Relaxed structures from a DFT study of Sn on In's site next to interstitial O in InGaZnO4 (P2/m); Ga and Zn ordered in rows, on the In site with 6 O at 2.15 to 2.21 Å and the O site with 1 Ga at 1.94 Å and 3 In at 2.21 to 2.23 Å

They can include metastable forms, forms that only their symmetry keeps from distorting, and reference structures, such as a clean host or a free molecule. Many lattices were held, and may come from another functional. Learned potentials proposed many of the starting structures, and made any amorphous part.

A supercell with the defect (24 Ga, 23 In, 97 O, 1 Sn and 24 Zn atoms, charge +1), relaxed in r2SCAN:
169
Lattice="-6.6269 -7.6318 8.5523 -6.6422 7.5823 -8.6074 -3.3892 -9.5682 -8.6349" pbc="T T T"
O -9.948 -1.94 -14.957
O -13.267 -5.829 -12.892
O -6.751 -5.813 -12.842
O -8.325 -2.919 -12.812
O -9.973 -0.074 -12.765
O -9.998 -5.785 -12.73
O -11.625 -2.905 -12.721
O -8.302 2.803 -12.643
In -11.642 -4.834 -11.716
In -8.379 -4.833 -11.702
In -9.984 -1.973 -11.672
In -6.669 -1.971 -11.65
In -8.327 0.885 -11.637
O -11.698 -6.754 -10.705
O -6.733 -3.897 -10.705
O -8.373 -6.732 -10.571
O -10.007 -3.876 -10.566
O -8.332 -1.039 -10.645
Zn -11.698 -6.722 -8.729
Zn -5.059 -6.72 -8.699
Zn -6.697 -3.884 -8.715
Zn -8.322 -1.029 -8.66
Ga -13.354 -9.6 -8.65
Ga -6.705 -9.581 -8.614
Ga -8.362 -6.721 -8.636
Ga -10.034 -3.879 -8.62
Ga -4.994 -1.043 -8.588
Ga -6.667 1.833 -8.581
Ga -8.31 4.713 -8.586
O -13.4 -7.718 -8.456
O -6.763 -7.699 -8.427
O -8.412 -4.842 -8.423
O -10.051 -1.996 -8.418
O -6.698 3.723 -8.397
O -9.981 -7.64 -8.324
O -11.653 -4.793 -8.334
O -6.601 -1.958 -8.347
O -8.276 0.913 -8.293
O -5.114 -4.86 -8.075
O -13.354 -9.615 -6.476
O -6.714 -9.59 -6.501
O -15.015 -6.782 -6.467
O -8.38 -6.736 -6.463
O -10.053 -3.891 -6.475
O -11.697 -1.047 -6.476
O -6.68 1.83 -6.456
O -8.322 4.707 -6.467
O -9.97 -9.538 -6.383
O -11.619 -6.69 -6.369
O -13.27 -3.843 -6.353
O -8.261 -0.981 -6.362
O -5.06 -1.023 -6.431
O -9.915 1.872 -6.366
Ga -9.998 -7.649 -6.252
O -3.435 -3.899 -6.318
O -4.93 4.771 -6.332
Ga -14.966 -10.545 -6.2
Ga -8.332 -10.502 -6.248
O -4.971 -6.734 -6.235
Ga -11.658 -4.806 -6.171
O -6.665 -3.8 -6.246
Ga -8.296 0.908 -6.152
Zn -11.663 -10.543 -6.139
Zn -5.013 -10.508 -6.092
Zn -13.318 -7.686 -6.081
Zn -6.691 -7.674 -6.053
Ga -3.344 -7.652 -6.103
Zn -8.353 -4.798 -6.077
Ga -5.085 -4.846 -6.062
Zn -9.982 -1.956 -6.086
Ga -6.656 -1.939 -6.102
Zn -6.63 3.772 -6.078
Zn -3.348 -1.916 -6.004
Zn -4.991 0.905 -6.042
O -8.343 -10.39 -4.303
O -9.999 -7.678 -4.263
O -11.646 -4.816 -4.223
O -13.29 -1.961 -4.213
O -6.658 -1.919 -4.166
O -8.3 0.907 -4.213
O -10 -13.347 -4.118
O -11.519 -10.507 -4.098
O -13.256 -7.694 -4.091
O -6.661 -7.636 -4.066
O -8.315 -4.78 -4.087
O -5.024 -4.804 -4.146
O -9.954 -1.928 -4.103
O -11.602 0.931 -4.099
O -4.97 0.924 -4.068
O -3.313 -1.917 -4.041
In -8.247 -12.462 -3.294
Sn -9.946 -9.464 -3.26
In -11.753 -12.514 -3.225
In -6.646 -9.551 -3.082
In -11.653 -6.693 -3.086
In -8.298 -6.656 -3.065
In -4.997 -6.702 -3.051
In -13.294 -3.862 -3.086
In -9.986 -3.843 -3.092
In -6.665 -3.832 -3.068
In -11.628 -0.995 -3.092
In -8.312 -0.986 -3.072
In -9.945 1.854 -3.079
In -6.642 1.871 -3.076
In -3.338 -3.838 -3.042
In -4.992 -0.982 -3.043
In -1.666 -0.963 -3.031
In -3.338 1.858 -3.043
O -11.725 -14.39 -2.126
O -6.68 -11.49 -2.148
O -9.432 -11.106 -2.135
O -8.417 -8.6 -2.135
O -10.003 -5.773 -2.086
O -11.647 -2.913 -2.076
O -8.337 -14.293 -2.014
O -11.5 -8.68 -2.033
O -13.291 -5.782 -1.97
O -3.36 -5.751 -2.031
O -5.019 -2.897 -2.046
O -9.957 -0.039 -1.954
O -6.671 -0.034 -2.048
O -5.011 -8.607 -1.945
O -6.656 -5.732 -1.928
O -8.319 -2.893 -1.948
O -1.676 -2.872 -1.913
O -3.332 -0.031 -1.914
O -10.582 -11.76 -1.551
Zn -6.726 -11.477 -0.156
Ga -8.369 -14.324 -0.064
Zn -8.354 -8.65 -0.116
Zn -9.973 -5.786 -0.096
Zn -3.342 -5.749 -0.056
Zn -11.625 -2.899 -0.098
Zn -5 -2.883 -0.087
Zn -6.651 -0.014 -0.087
Ga -5.033 -8.616 0.001
Ga -6.674 -5.759 0.01
Ga -8.321 -2.898 -0.021
O -11.68 -6.794 0.12
O -9.973 -15.238 0.249
O -8.421 -12.451 0.213
O -10.028 -9.646 0.242
O -5.059 -6.73 0.198
O -6.705 -3.86 0.222
O -8.353 -1.016 0.201
O -1.699 -0.983 0.206
Ga -10.083 -11.546 0.279
O -6.646 -9.547 0.252
O -8.271 -6.711 0.273
O -9.915 -3.838 0.293
O -3.295 -3.792 0.327
O -11.56 -0.962 0.293
O -4.94 -0.948 0.324
O -6.695 -5.764 2.141
O -8.262 -8.582 2.25
O -9.914 -5.744 2.214
O -8.346 -2.908 2.182
O -4.91 -2.83 2.335
Ga -8.295 -6.703 2.447
Ga -9.956 -3.855 2.398
Ga -3.283 -3.819 2.407
Zn -8.302 -12.443 2.548
Ga -6.656 -9.551 2.451
Zn -4.987 -6.692 2.528
Zn -6.631 -3.828 2.508
O -8.295 -6.692 4.384
In -6.629 -5.72 5.536
O -6.648 -7.638 6.532
Zn -6.623 -7.613 8.515
